Relaxed crystal structures

RbAlI4 (P42/nmc), relaxed in optB86b-vdW:
{"group": "P4_2/nmc", "origin": 2, "cell": {"a": 8.07, "c": 8.807}, "sites": [["Rb", "2a", 0.75, 0.25, 0.75], ["Al", "2b", 0.75, 0.25, 0.25], ["I", "8g", 0.25, 0.4861, 0.5885]]}

RbAuI4 (P21/c), relaxed in optB86b-vdW:
{"group": "P2_1/c", "cell": {"a": 7.961, "b": 6.513, "c": 11.073, "beta": 122.86}, "sites": [["Au", "2a", 0, 0, 0], ["Rb", "2d", 0.5, 0, 0.5], ["I", "4e", 0.0415, 0.3108, 0.174], ["I", "4e", 0.3939, 0.9861, 0.124]]}

MgPtI4 (P21/c), relaxed in optB86b-vdW:
{"group": "P2_1/c", "cell": {"a": 7.003, "b": 4.268, "c": 15.369, "beta": 120.71}, "sites": [["Pt", "2a", 0, 0, 0], ["Mg", "2d", 0.5, 0.5, 0], ["I", "4e", 0.9653, 0.3517, 0.1334], ["I", "4e", 0.4346, -0.0044, 0.1175]]}

PdPtI4 (C2/c), relaxed in optB86b-vdW:
{"group": "C2/c", "cell": {"a": 10.316, "b": 14.017, "c": 7.388, "beta": 134.7}, "sites": [["Pd", "4a", 0, 0, 0], ["Pt", "4d", 0.25, 0.25, 0.5], ["I", "8f", 0.3048, 0.0882, 0.3812], ["I", "8f", 0.8209, 0.1617, 0.7657]]}

PdPtI4 (P42/m), relaxed in optB86b-vdW:
{"group": "P4_2/m", "cell": {"a": 7.315, "c": 7.698}, "sites": [["Pd", "2e", 0, 0, 0.25], ["Pt", "2c", 0, 0.5, 0], ["I", "8k", 0.1735, 0.3164, 0.2435]]}

PdPtI4 (P-1), relaxed in optB86b-vdW:
{"group": "P-1", "cell": {"a": 7.357, "b": 7.222, "c": 7.401, "alpha": 94.35, "beta": 87.58, "gamma": 90.51}, "sites": [["Pd", "2i", 0.0021, 0.0645, 0.2622], ["Pt", "1c", 0, 0.5, 0], ["Pt", "1f", 0.5, 0, 0.5], ["I", "2i", 0.1664, 0.3918, 0.2797], ["I", "2i", 0.8175, 0.7486, 0.2163], ["I", "2i", 0.6865, 0.2405, 0.3152], ["I", "2i", 0.3182, 0.8992, 0.2085]]}

PdPtI4 (P-1), relaxed in optB86b-vdW:
{"group": "P-1", "cell": {"a": 7.177, "b": 7.34, "c": 7.516, "alpha": 99.27, "beta": 82.19, "gamma": 90.96}, "sites": [["Pt", "2i", 0.0405, 0.043, 0.2392], ["Pd", "1c", 0, 0.5, 0], ["Pd", "1f", 0.5, 0, 0.5], ["I", "2i", 0.2191, 0.3528, 0.195], ["I", "2i", 0.8663, 0.7369, 0.2944], ["I", "2i", 0.7209, 0.2285, 0.3211], ["I", "2i", 0.3643, 0.8707, 0.1922]]}

AgAuI4 (P21/c), relaxed in optB86b-vdW:
{"group": "P2_1/c", "cell": {"a": 7.179, "b": 4.397, "c": 14.784, "beta": 121.61}, "sites": [["Au", "2a", 0, 0, 0], ["Ag", "2d", 0.5, 0.5, 0], ["I", "4e", 0.9913, 0.3493, 0.1476], ["I", "4e", 0.4368, -0.0442, 0.1231]]}

KAuI4 (P21/c), relaxed in optB86b-vdW:
{"group": "P2_1/c", "cell": {"a": 7.772, "b": 6.401, "c": 10.909, "beta": 120.84}, "sites": [["Au", "2a", 0, 0, 0], ["K", "2d", 0.5, 0, 0.5], ["I", "4e", 0.0307, 0.3194, 0.171], ["I", "4e", 0.396, 0.98, 0.129]]}

PdPtI4 (P-1), relaxed in r2SCAN+rVV10:
{"group": "P-1", "cell": {"a": 7.351, "b": 7.249, "c": 7.453, "alpha": 94.53, "beta": 89.59, "gamma": 90.48}, "sites": [["Pd", "2i", 0.0019, 0.0593, 0.2609], ["Pt", "1c", 0, 0.5, 0], ["Pt", "1f", 0.5, 0, 0.5], ["I", "2i", 0.1631, 0.3858, 0.2804], ["I", "2i", 0.8201, 0.7438, 0.2112], ["I", "2i", 0.6891, 0.2324, 0.3205], ["I", "2i", 0.3171, 0.8982, 0.2072]]}
